Relaxed point defects in CaMgAsN3 (Cc)

Each is one defect in a periodic cell, named by the atoms that it adds and removes. Nearby atoms may have rearranged, and its site needn't be the most stable one. Unless it was free, the lattice is the bulk crystal's, which may come from another functional.

Al in place of one Mg atom (AlAs12Ca12Mg11N36, charge -1), loosely relaxed in r2SCAN:
72
Lattice="-0.0426 0 10.2181 -5.2225 9.0417 -0.0239 -5.2225 -9.0417 -0.0239" pbc="T T T"
As -5.28 -4.012 -0.001
N -8.622 -1.984 -0.023
As -5.328 2.056 -0.008
Al -1.783 2.277 0.046
Mg -7.045 4.982 0.001
Mg -6.798 -1.08 0.055
N -5.543 8.318 1.683
N -5.466 -3.691 1.815
N -5.557 2.294 1.815
N -1.386 2.106 1.907
N -6.566 -0.999 2.125
N -6.747 4.938 2.062
Ca -8.749 -1.908 2.324
N -3.612 -1.292 2.268
N -8.913 1.541 2.273
N -3.759 4.673 2.341
As -5.351 -8.132 2.418
Ca -3.609 -5.113 2.383
Ca -3.531 1.11 2.395
Mg -6.994 -4.948 2.492
Mg -1.69 -2.099 2.469
As -5.217 -2.012 2.558
Mg -6.946 0.93 2.569
As -5.374 3.973 2.563
N -0.507 0.696 4.236
N -5.375 -2.275 4.395
N -5.578 3.703 4.381
N -6.758 -4.824 4.515
N -1.365 -2.098 4.545
N -6.659 1.01 4.633
N -3.689 1.398 4.812
N -3.766 -4.83 4.851
N -8.927 -1.495 4.901
Ca -8.861 1.759 4.949
Mg -1.771 2.215 4.932
Ca -3.418 -1 4.964
Mg -7.05 5.015 5.046
Ca -3.676 5.094 4.969
As -5.322 -3.982 5.085
Mg -6.905 -0.968 5.104
As -5.324 2.042 5.105
As -5.392 8.11 5.066
N -6.533 -6.737 6.832
N -5.481 -3.691 6.923
N -0.554 -0.57 6.871
N -5.482 2.29 6.934
N -6.762 4.967 7.092
N -6.644 -1.051 7.17
N -3.663 -1.255 7.42
N -8.928 1.49 7.448
N -3.793 4.766 7.44
Ca -3.623 -5.105 7.5
Ca -3.353 1.187 7.49
As -5.479 -7.901 7.612
Mg -7.016 -4.929 7.63
Ca -8.855 -1.725 7.586
As -5.401 3.999 7.629
Mg -1.75 -2.106 7.691
As -5.262 -2.015 7.656
Mg -6.908 0.914 7.655
N -0.796 1.156 9.322
N -5.706 3.669 9.432
N -5.35 -2.333 9.49
N -1.358 -2.174 9.73
N -6.577 0.896 9.711
N -6.774 -4.954 9.758
N -3.789 -4.883 9.979
Ca -3.336 -0.958 10.035
N -3.627 1.596 9.999
Ca -8.922 1.661 9.981
As -5.106 7.927 10.02
Ca -3.725 4.871 10.073

Al in place of one Mg atom (AlAs12Ca12Mg11N36, atomic moments summing to 0.7 μB), loosely relaxed in r2SCAN:
72
Lattice="-0.0426 0 10.2181 -5.2225 9.0417 -0.0239 -5.2225 -9.0417 -0.0239" pbc="T T T"
As -5.292 -4.042 -0.012
Mg -6.842 -1.026 0.018
As -5.236 2.069 -0.016
Al -1.726 2.209 0.048
Mg -7.021 4.993 -0.009
N -5.619 8.339 1.711
N -5.495 -3.718 1.799
N -5.486 2.298 1.804
N -1.365 2.103 1.907
N -6.722 4.947 2.049
N -6.607 -1.016 2.079
Ca -8.789 -1.848 2.332
N -3.661 -1.322 2.283
N -8.893 1.532 2.267
N -3.736 4.735 2.308
As -5.342 -8.106 2.443
Ca -3.599 -5.086 2.388
Ca -3.48 1.076 2.414
Mg -6.996 -4.979 2.509
Mg -1.739 -2.104 2.505
As -5.27 -2.038 2.543
As -5.336 3.992 2.544
Mg -6.903 0.932 2.556
N -0.471 0.719 4.268
N -5.459 -2.31 4.371
N -5.541 3.714 4.364
N -6.738 -4.909 4.538
N -1.412 -2.062 4.576
N -6.628 1.008 4.614
N -3.747 -4.803 4.85
N -3.672 1.376 4.832
N -8.946 -1.501 4.868
Ca -8.816 1.78 4.935
Ca -3.504 -1.039 4.962
Mg -1.76 2.17 5.03
Ca -3.63 5.089 4.955
As -5.333 -4.005 5.078
Mg -6.929 -0.963 5.09
As -5.301 2.05 5.094
Mg -7.02 5.025 5.06
As -5.402 8.116 5.073
N -5.513 -3.716 6.907
N -0.517 -0.591 6.904
N -5.478 2.316 6.921
N -1.364 2.215 6.999
N -6.667 -1.05 7.148
N -6.735 4.979 7.116
N -3.705 -1.299 7.425
N -8.899 1.518 7.434
N -3.763 4.793 7.432
Ca -3.61 -5.073 7.481
Ca -8.865 -1.748 7.539
Ca -3.426 1.125 7.475
As -5.417 -7.945 7.635
Mg -7.022 -4.963 7.632
As -5.311 -2.045 7.638
Mg -6.883 0.919 7.629
As -5.363 4.016 7.631
Mg -1.785 -2.098 7.678
N -5.808 -8.008 9.412
N -5.478 -2.374 9.465
N -5.61 3.701 9.45
N -6.754 -5.03 9.738
N -1.479 -2.118 9.738
N -6.488 0.918 9.679
N -3.77 -4.852 9.965
Ca -3.517 -1.012 10.043
N -3.554 1.532 9.982
Ca -8.768 1.75 10.001
N -8.81 -1.745 10.081
Ca -3.659 4.982 10.059
As -5.316 8.011 10.08

Al in place of one Mg atom (AlAs24Ca24Mg23N72, charge +1), relaxed in r2SCAN:
144
Lattice="-0.0213 12.0556 5.1091 -10.4663 -6.0278 5.0613 10.4237 -6.0278 5.1569" pbc="T T T"
N -0.311 -0.708 1.805
N -1.395 2.016 2.049
N -3.673 -1.324 2.306
N 1.553 1.633 2.331
Ca 1.694 -1.939 2.395
Mg -1.736 -2.058 2.523
As -0.089 0.958 2.538
N -5.514 -2.297 4.349
N 4.894 -2.312 4.383
N -0.375 0.616 4.353
N -0.32 6.726 4.366
N -6.484 -5.051 4.543
N 3.82 -5.029 4.611
N -1.409 -2.16 4.616
N 3.794 1.009 4.628
N -1.42 4.012 4.603
N -3.692 1.368 4.849
N -3.522 -4.551 4.869
N 6.771 -4.647 4.901
Ca -8.687 -4.107 4.904
Ca 1.687 -4.129 4.941
N 1.536 -1.691 4.871
Ca -3.523 -1.052 4.932
N 1.524 4.369 4.891
Ca -3.556 4.935 4.937
Ca 6.888 -1.09 5.004
Ca 1.651 1.918 4.962
Ca 1.68 7.963 4.964
Mg -1.737 8.108 5.048
As 5.129 -3.983 5.12
As -5.235 -3.95 5.085
As -0.095 -1.036 5.11
Mg 3.491 -0.952 5.127
Mg -6.953 -0.949 5.079
As -5.329 2.041 5.076
As 5.12 2.04 5.135
Mg -1.737 2.052 5.093
As -0.108 5.057 5.109
Mg 3.488 5.068 5.123
As -0.089 11.088 5.092
Mg 8.736 -3.959 5.152
Al -1.72 -3.944 5.158
N -0.379 -6.709 6.92
N -5.506 -3.723 6.896
N 4.872 -3.706 6.937
N -0.347 -0.722 6.913
N -5.563 2.314 6.894
N -0.36 5.355 6.935
N -1.406 -3.996 7.02
N 4.892 2.318 6.951
N -6.661 -7.025 7.126
N -6.668 -1.024 7.129
N -1.433 2.009 7.142
N -6.659 5.023 7.123
N -1.436 8.075 7.087
N 3.781 -7.042 7.177
N 3.791 -0.992 7.176
N 3.779 5.02 7.171
N -3.708 -7.382 7.394
N 1.522 -4.383 7.418
N -3.699 -1.347 7.401
N -8.921 1.652 7.386
N 1.515 1.656 7.426
N -3.705 4.677 7.412
Ca 1.64 -7.939 7.513
Ca -3.528 -4.965 7.541
Ca 6.887 -4.915 7.532
Ca -8.804 -1.941 7.47
Ca 1.676 -1.939 7.518
N 6.745 -1.369 7.465
Ca -3.564 1.092 7.494
Ca 6.879 1.071 7.546
Ca 1.646 4.112 7.506
N 6.74 4.683 7.46
Ca -3.53 7.111 7.458
N 1.508 7.669 7.464
As -5.342 -8.064 7.626
Mg -6.944 -5.075 7.643
As -0.105 -5.05 7.638
As -5.328 -2.036 7.635
Mg -6.966 0.942 7.632
As -0.116 0.97 7.646
As -5.339 3.988 7.627
Mg -1.754 3.967 7.646
As -0.147 7.04 7.641
Mg -1.762 -8.09 7.661
As 5.123 -8.054 7.674
Mg 3.484 -5.082 7.681
Mg -1.758 -2.053 7.673
Mg 8.703 -2.059 7.707
As 5.105 -2.039 7.681
Mg 3.474 0.961 7.687
As 5.107 3.996 7.679
Mg 3.484 6.973 7.675
N -0.387 -5.304 9.443
N -5.564 3.705 9.446
N -5.559 -2.318 9.451
N 4.861 -2.316 9.496
N -0.344 0.696 9.465
N 4.871 3.72 9.499
N -0.487 6.819 9.496
N -1.455 -8.03 9.702
N 3.775 -5.026 9.728
N -1.443 -2.018 9.709
N -6.665 0.994 9.682
N 3.764 1.019 9.744
N -1.472 4.037 9.7
N 9.001 4.045 9.741
N -8.917 4.383 9.939
N 1.505 -7.67 9.976
N -3.707 -4.667 9.97
N 1.51 -1.665 9.979
N -3.704 1.365 9.965
N 6.732 1.353 9.997
N 1.473 4.476 9.965
Ca -3.592 4.98 10.035
Ca 1.648 -4.101 10.076
Ca -3.573 -1.066 10.059
Ca 1.643 1.973 10.062
Ca 6.871 4.969 10.091
As -0.135 -6.995 10.193
As -0.117 -0.974 10.209
Mg 3.46 -0.946 10.234
As -5.344 2.035 10.183
As 5.104 2.047 10.229
Mg -1.752 2.069 10.207
Mg -6.952 5.073 10.183
As -0.178 5.093 10.214
Mg 3.466 5.087 10.232
Mg -1.763 -3.954 10.263
N -0.371 -6.711 12.01
N -0.346 -0.684 12.027
N -5.583 2.317 12.001
N 4.904 2.327 12.052
N -1.457 -4.003 12.292
N -1.426 2.026 12.253
N 1.536 1.674 12.548
Ca 1.645 -1.931 12.625
Ca -3.567 1.094 12.597
As -0.132 -5.049 12.768
Mg -1.766 -2.038 12.764
As -0.105 0.991 12.763
Mg 3.5 0.957 12.765
N -0.323 0.719 14.588

Al in place of one Mg atom (AlAs12Ca12Mg11N36, charge +1), loosely relaxed in HSE06:
72
Lattice="-0.0426 0 10.2181 -5.2225 9.0417 -0.0239 -5.2225 -9.0417 -0.0239" pbc="T T T"
As -5.307 -4.072 -0.015
Mg -6.933 -0.962 -0.032
As -5.2 2.077 -0.012
As -5.383 8.115 -0.014
Al -1.709 2.079 0.057
N -5.533 -3.749 1.778
N -5.458 2.309 1.794
N -5.604 8.357 1.791
N -1.394 2.027 1.919
N -6.655 -1.03 2.02
N -6.647 4.992 2.021
N -3.721 -1.381 2.284
N -8.909 1.606 2.26
N -3.694 4.727 2.276
Ca -3.536 -4.998 2.389
Ca -8.8 -1.883 2.376
Ca -3.503 1.023 2.436
As -5.324 -8.074 2.502
Mg -6.98 -5.057 2.522
As -5.34 -2.072 2.517
Mg -6.914 0.942 2.541
As -5.296 3.998 2.525
Mg -1.767 -2.093 2.556
N -5.612 -8.316 4.299
N -5.565 -2.352 4.329
N -5.5 3.718 4.341
N -6.672 -5.035 4.553
N -1.46 -2.009 4.614
N -6.64 1.02 4.599
N -8.969 -1.578 4.835
N -3.714 -4.716 4.853
N -3.698 1.33 4.856
Ca -8.787 1.889 4.93
Ca -3.542 5.016 4.949
Ca -3.593 -1.103 4.966
As -5.341 -4.021 5.066
Mg -6.968 -0.953 5.078
As -5.309 2.051 5.084
Mg -1.766 2.079 5.123
Mg -6.964 5.055 5.088
As -5.39 8.103 5.077
N -5.557 -3.746 6.881
N -0.416 -0.646 6.921
N -5.502 2.335 6.901
N -6.677 -1.034 7.13
N -1.44 2.056 7.138
N -6.665 5.008 7.157
N -8.936 1.601 7.447
N -3.708 4.744 7.421
Ca -3.565 -4.986 7.487
Ca -8.832 -1.854 7.46
N -3.757 -1.381 7.451
Ca -3.533 1.051 7.492
As -5.383 -8.032 7.647
Mg -6.999 -5.06 7.641
As -5.377 -2.09 7.63
Mg -6.915 0.939 7.619
As -5.312 4.006 7.639
Mg -1.785 -2.072 7.663
N -5.651 -2.436 9.436
N -5.701 -8.253 9.49
N -5.496 3.725 9.464
N -6.683 -5.171 9.73
N -1.49 -1.989 9.718
N -6.484 0.968 9.665
N -8.995 -1.517 9.916
N -3.73 -4.747 9.956
Ca -3.637 -1.091 10.041
N -3.551 1.441 9.992
Ca -8.718 1.851 10.006
Ca -3.546 5.043 10.041
Mg -6.982 5.062 10.182

Al in place of one Mg atom (AlAs12Ca12Mg11N36, atomic moments summing to 0.7 μB), relaxed in HSE06:
72
Lattice="-0.0426 0 10.2181 -5.2225 9.0417 -0.0239 -5.2225 -9.0417 -0.0239" pbc="T T T"
As -5.295 -4.035 -0.01
Mg -6.851 -1.026 0.016
As -5.241 2.071 -0.017
Mg -7.011 4.997 -0.008
Al -1.727 2.198 0.051
N -5.597 8.342 1.724
N -5.49 -3.713 1.794
N -5.484 2.306 1.796
N -1.372 2.085 1.915
N -6.607 -1.02 2.079
N -6.713 4.946 2.051
Ca -8.781 -1.865 2.332
N -3.67 -1.322 2.278
N -8.902 1.548 2.26
N -3.74 4.726 2.307
Ca -3.59 -5.076 2.392
Ca -3.493 1.075 2.415
As -5.337 -8.105 2.452
Mg -6.995 -4.984 2.513
Mg -1.738 -2.102 2.508
As -5.271 -2.04 2.541
As -5.334 3.987 2.543
Mg -6.908 0.933 2.553
N -0.459 0.714 4.27
N -5.455 -2.315 4.362
N -5.533 3.71 4.356
N -6.733 -4.906 4.542
N -1.412 -2.052 4.581
N -6.633 1.017 4.613
N -3.753 -4.792 4.847
N -3.685 1.372 4.829
N -8.953 -1.507 4.863
Ca -8.814 1.796 4.932
Ca -3.505 -1.041 4.96
Mg -1.763 2.168 5.033
Ca -3.625 5.082 4.958
As -5.332 -4 5.077
Mg -6.93 -0.959 5.093
As -5.305 2.053 5.09
Mg -7.016 5.029 5.062
As -5.4 8.119 5.075
N -5.507 -3.712 6.9
N -0.503 -0.588 6.901
N -5.476 2.321 6.91
N -1.369 2.203 7.002
N -6.728 4.974 7.12
N -6.665 -1.056 7.153
N -3.713 -1.301 7.423
N -8.912 1.523 7.43
N -3.767 4.78 7.427
Ca -3.605 -5.066 7.484
Ca -8.856 -1.765 7.533
Ca -3.435 1.124 7.475
As -5.421 -7.95 7.64
Mg -7.019 -4.971 7.634
As -5.311 -2.049 7.639
Mg -6.886 0.92 7.63
As -5.36 4.008 7.631
Mg -1.782 -2.097 7.679
N -5.815 -8.01 9.405
N -5.602 3.695 9.443
N -5.476 -2.377 9.459
N -6.746 -5.034 9.748
N -1.463 -2.107 9.741
N -6.502 0.929 9.683
N -3.774 -4.831 9.964
Ca -3.51 -1.016 10.041
N -3.567 1.529 9.982
Ca -8.783 1.777 9.995
N -8.827 -1.757 10.084
Ca -3.652 4.973 10.06
As -5.312 8.015 10.104

Al in place of one Mg atom (AlAs12Ca12Mg11N36, charge -1), relaxed in HSE06:
72
Lattice="-0.0426 0 10.2181 -5.2225 9.0417 -0.0239 -5.2225 -9.0417 -0.0239" pbc="T T T"
As -5.255 -4.002 -0.006
Mg -6.799 -1.062 0.048
As -5.384 2.084 0.018
Al -1.821 2.217 0.035
Mg -6.996 5.057 -0.007
N -5.458 -3.688 1.799
N -5.641 2.315 1.828
N -5.485 8.267 1.773
N -1.389 2.023 1.888
N -6.569 -1.004 2.122
N -6.71 4.982 2.062
N -3.617 -1.279 2.242
Ca -8.713 -1.996 2.324
N -8.936 1.57 2.268
N -3.745 4.6 2.327
As -5.336 -8.16 2.449
Ca -3.56 -5.086 2.38
Ca -3.594 1.13 2.383
Mg -6.965 -4.993 2.472
Mg -1.701 -2.083 2.53
As -5.21 -2.007 2.542
Mg -6.988 0.92 2.6
As -5.381 3.97 2.57
N -0.471 0.682 4.252
N -5.368 -2.276 4.372
N -5.591 3.704 4.382
N -6.724 -4.822 4.488
N -1.416 -2.066 4.588
N -6.695 1.023 4.667
N -3.752 -4.804 4.844
N -3.714 1.427 4.808
N -8.937 -1.573 4.855
Mg -1.768 2.209 4.906
Ca -3.452 -0.965 4.989
Ca -8.904 1.814 4.997
Ca -3.643 5.028 4.974
As -5.377 8.087 5.047
As -5.306 -3.97 5.075
Mg -6.923 -0.976 5.102
As -5.349 2.05 5.122
Mg -7.043 5.035 5.069
N -6.413 -6.707 6.746
N -0.477 -0.588 6.838
N -5.459 -3.67 6.906
N -5.502 2.298 6.943
N -6.739 4.977 7.108
N -6.655 -1.061 7.174
N -3.665 -1.232 7.428
N -3.768 4.704 7.443
Ca -3.613 -5.087 7.523
As -5.52 -7.947 7.595
Mg -6.961 -4.953 7.615
Ca -8.849 -1.789 7.588
Ca -3.306 1.255 7.551
N -8.975 1.495 7.554
As -5.397 3.991 7.643
Mg -1.716 -2.072 7.664
As -5.256 -2.002 7.658
Mg -6.922 0.904 7.67
N -1.272 0.97 9.1
N -5.703 3.688 9.44
N -5.355 -2.336 9.476
N -6.704 -5.019 9.748
N -6.628 0.932 9.724
N -6.454 6.923 9.656
N -3.755 -4.839 9.98
Ca -3.221 -0.884 9.982
Ca -8.907 1.693 9.993
N -8.692 -1.971 10.149
N -3.707 1.633 10.073
Ca -3.685 4.842 10.056
As -5.063 8.014 10.116
